Relaxed structures: Pm-3m YPt3(111) on P-6m2 WC(10-11)

3 cells of YPt3(111) on 8 of WC(10-11), with [10-1] along [1-210]; the film is strained by +0.9% and +0.5% in the plane and −0.4% along its normal. The learned potential PET-MAD placed the film on the substrate, for up to three pairs of terminations. DFT then relaxed up to 6 Å on each side of the interface, with the rest of the substrate held and the rest of the film rigid, and the same atoms of each slab alone.

The interface (56 C, 45 Pt, 56 W and 15 Y atoms), relaxed in r2SCAN+rVV10:
172
Lattice="-5.8098 0 0 -2.9049 -15.1547 0 0 0 38.4" pbc="T T F"
C -5.812 -12.21 7.481
C -2.908 -12.21 7.481
C -7.265 -8.421 7.481
C -4.36 -8.421 7.481
C -5.812 -4.632 7.481
C -2.908 -4.632 7.481
C -4.36 -0.844 7.481
C -1.455 -0.844 7.481
W -7.26 -13.758 7.768
W -4.355 -13.758 7.768
W -5.808 -9.969 7.768
W -2.903 -9.969 7.768
W -4.355 -6.181 7.768
W -1.45 -6.181 7.768
W -5.808 -2.392 7.768
W -2.903 -2.392 7.768
C -5.81 -14.297 9.324
C -2.905 -14.297 9.324
C -7.263 -10.508 9.324
C -4.358 -10.508 9.324
C -5.81 -6.72 9.324
C -2.905 -6.72 9.324
C -4.358 -2.931 9.324
C -1.453 -2.931 9.324
W -5.811 -12.131 9.616
W -2.906 -12.131 9.616
W -7.263 -8.343 9.616
W -4.358 -8.343 9.616
W -5.811 -4.554 9.616
W -2.906 -4.554 9.616
W -4.358 -0.765 9.616
W -1.453 -0.765 9.616
C -7.264 -12.642 11.22
C -4.359 -12.642 11.22
C -5.811 -8.854 11.22
C -2.906 -8.854 11.22
C -4.359 -5.065 11.22
C -1.454 -5.065 11.22
C -5.811 -1.276 11.22
C -2.906 -1.276 11.22
W -5.81 -14.253 11.524
W -2.905 -14.253 11.524
W -7.262 -10.465 11.524
W -4.357 -10.465 11.524
W -5.81 -6.676 11.524
W -2.905 -6.676 11.524
W -4.357 -2.887 11.524
W -1.452 -2.887 11.524
C -7.262 -14.761 13.102
C -4.357 -14.761 13.102
C -5.81 -10.973 13.102
C -2.905 -10.973 13.102
C -4.357 -7.184 13.102
C -1.453 -7.184 13.102
C -5.81 -3.396 13.102
C -2.905 -3.396 13.102
W -7.262 -12.589 13.416
W -4.357 -12.589 13.416
W -5.81 -8.8 13.416
W -2.905 -8.8 13.416
W -4.357 -5.011 13.416
W -1.453 -5.011 13.416
W -5.81 -1.223 13.416
W -2.905 -1.223 13.416
C -5.806 -13.1 14.978
C -2.902 -13.096 14.976
C -7.259 -9.299 14.97
C -4.356 -9.301 14.968
C -5.811 -5.511 15.004
C -2.909 -5.511 15.004
C -4.359 -1.731 14.99
C -1.453 -1.728 14.992
W -7.258 -14.707 15.291
W -4.351 -14.706 15.289
W -5.805 -10.924 15.273
W -2.899 -10.922 15.272
W -4.359 -7.123 15.299
W -1.455 -7.119 15.303
W -5.811 -3.351 15.31
W -2.91 -3.351 15.311
C -7.25 -11.427 16.845
C -4.344 -11.427 16.841
C -5.808 -7.621 16.872
C -2.912 -7.622 16.884
C -4.365 -3.847 16.907
C -1.46 -3.845 16.907
C -5.804 -0.047 16.873
C -2.904 -0.044 16.861
W -7.253 -9.262 17.134
W -4.343 -9.265 17.131
W -5.794 -13.026 17.169
W -2.892 -13.028 17.165
W -5.813 -5.473 17.244
W -2.94 -5.48 17.243
W -4.355 -1.672 17.185
W -1.449 -1.674 17.182
C -5.785 -9.774 18.589
C -2.881 -9.8 18.632
C -4.339 -13.534 18.714
C -5.805 -2.139 18.729
C -2.881 -2.132 18.738
C -7.248 -13.515 18.75
C -4.389 -5.98 18.82
C -1.494 -6.023 18.786
W -8.7 -15.108 19.019
W -5.804 -15.121 18.974
W -7.219 -11.343 18.988
W -4.306 -11.339 18.99
W -5.817 -7.692 19.034
W -2.891 -7.699 19.076
W -1.518 -3.772 19.059
W -4.405 -3.727 19.106
Pt -4.227 -13.627 20.885
Pt -1.652 -6.049 20.94
Pt -4.77 -1.435 20.95
Pt -7.128 -13.794 20.98
Pt -4.169 -8.793 21.229
Pt -6.956 -8.745 21.211
Pt -5.646 -11.196 21.278
Y -4.691 -6.118 21.42
Pt -3.136 -3.824 21.41
Pt -6.147 -3.722 21.36
Y -1.935 -1.265 21.462
Y -2.68 -11.203 21.632
Pt -3.807 -0.207 23.501
Y -5.324 -12.867 23.631
Y -2.358 -7.782 23.626
Pt -6.605 -5.307 23.627
Pt -8.199 -12.92 23.709
Pt -6.783 -10.318 23.718
Pt -5.268 -7.794 23.711
Pt -0.879 -0.155 23.719
Pt -3.919 -10.272 23.773
Pt -3.697 -5.228 23.799
Y -5.116 -2.681 23.756
Pt -2.215 -2.733 23.775
Y -8.135 -14.511 26.051
Pt -5.23 -14.511 26.051
Pt -6.682 -11.986 26.051
Pt -3.777 -11.986 26.051
Y -5.23 -9.46 26.051
Pt -2.325 -9.46 26.051
Pt -6.682 -6.934 26.051
Pt -3.777 -6.934 26.051
Pt -5.23 -4.408 26.051
Y -2.325 -4.408 26.051
Pt -3.777 -1.882 26.051
Pt -0.872 -1.882 26.051
Pt -6.663 -13.652 28.387
Pt -3.798 -13.653 28.388
Pt -5.23 -11.164 28.387
Y -2.325 -11.139 28.383
Pt -6.703 -8.601 28.388
Pt -3.758 -8.601 28.387
Y -5.23 -6.088 28.383
Pt -2.325 -6.112 28.387
Pt -3.798 -3.55 28.388
Pt -0.853 -3.549 28.387
Pt -5.23 -1.061 28.387
Y -2.325 -1.036 28.383
Pt -8.136 -12.802 30.68
Pt -6.692 -10.298 30.681
Pt -3.766 -10.3 30.681
Pt -5.231 -7.751 30.68
Pt -6.671 -5.248 30.681
Pt -3.788 -5.247 30.681
Pt -2.326 -2.699 30.68
Pt -3.766 -0.196 30.681
Pt -0.883 -0.195 30.681
Y -5.232 -12.819 30.887
Y -2.328 -7.767 30.887
Y -5.232 -2.716 30.887

The strained slab of Pm-3m YPt3(111) alone (45 Pt and 15 Y atoms), relaxed in r2SCAN+rVV10:
60
Lattice="-5.8098 0 0 -2.9049 -15.1547 0 0 0 23.04" pbc="T T F"
Y -2.288 -11.171 6.72
Y -5.193 -6.119 6.72
Y -2.288 -1.068 6.72
Pt -6.631 -13.689 6.911
Pt -3.75 -13.693 6.911
Pt -5.192 -11.18 6.911
Pt -6.655 -8.641 6.911
Pt -3.727 -8.637 6.911
Pt -2.287 -6.128 6.911
Pt -3.75 -3.589 6.911
Pt -0.822 -3.586 6.911
Pt -5.192 -1.077 6.911
Pt -8.096 -12.824 9.181
Y -5.19 -12.847 9.187
Pt -6.659 -10.331 9.181
Pt -3.721 -10.331 9.18
Pt -5.191 -7.773 9.181
Y -2.285 -7.795 9.187
Pt -6.626 -5.28 9.18
Pt -3.754 -5.279 9.181
Y -5.19 -2.744 9.187
Pt -2.286 -2.721 9.181
Pt -3.721 -0.228 9.18
Pt -0.85 -0.227 9.181
Y -8.092 -14.524 11.521
Pt -5.188 -14.524 11.521
Pt -6.64 -11.998 11.521
Pt -3.735 -11.998 11.521
Y -5.188 -9.472 11.521
Pt -2.283 -9.472 11.521
Pt -6.64 -6.947 11.521
Pt -3.735 -6.947 11.521
Pt -5.188 -4.421 11.521
Y -2.283 -4.421 11.521
Pt -3.735 -1.895 11.521
Pt -0.83 -1.895 11.521
Pt -6.621 -13.665 13.857
Pt -3.756 -13.666 13.858
Pt -5.188 -11.177 13.857
Y -2.283 -11.152 13.853
Pt -6.661 -8.614 13.858
Pt -3.716 -8.613 13.857
Y -5.188 -6.101 13.853
Pt -2.283 -6.125 13.857
Pt -3.756 -3.562 13.858
Pt -0.811 -3.562 13.857
Pt -5.188 -1.073 13.857
Y -2.283 -1.049 13.853
Pt -8.094 -12.815 16.15
Pt -5.189 -7.763 16.15
Pt -2.284 -2.712 16.15
Pt -6.65 -10.311 16.151
Pt -3.724 -10.312 16.151
Pt -6.629 -5.261 16.151
Pt -3.746 -5.259 16.151
Pt -3.724 -0.209 16.151
Pt -0.841 -0.208 16.151
Y -5.19 -12.832 16.357
Y -2.285 -7.78 16.357
Y -5.19 -2.728 16.357
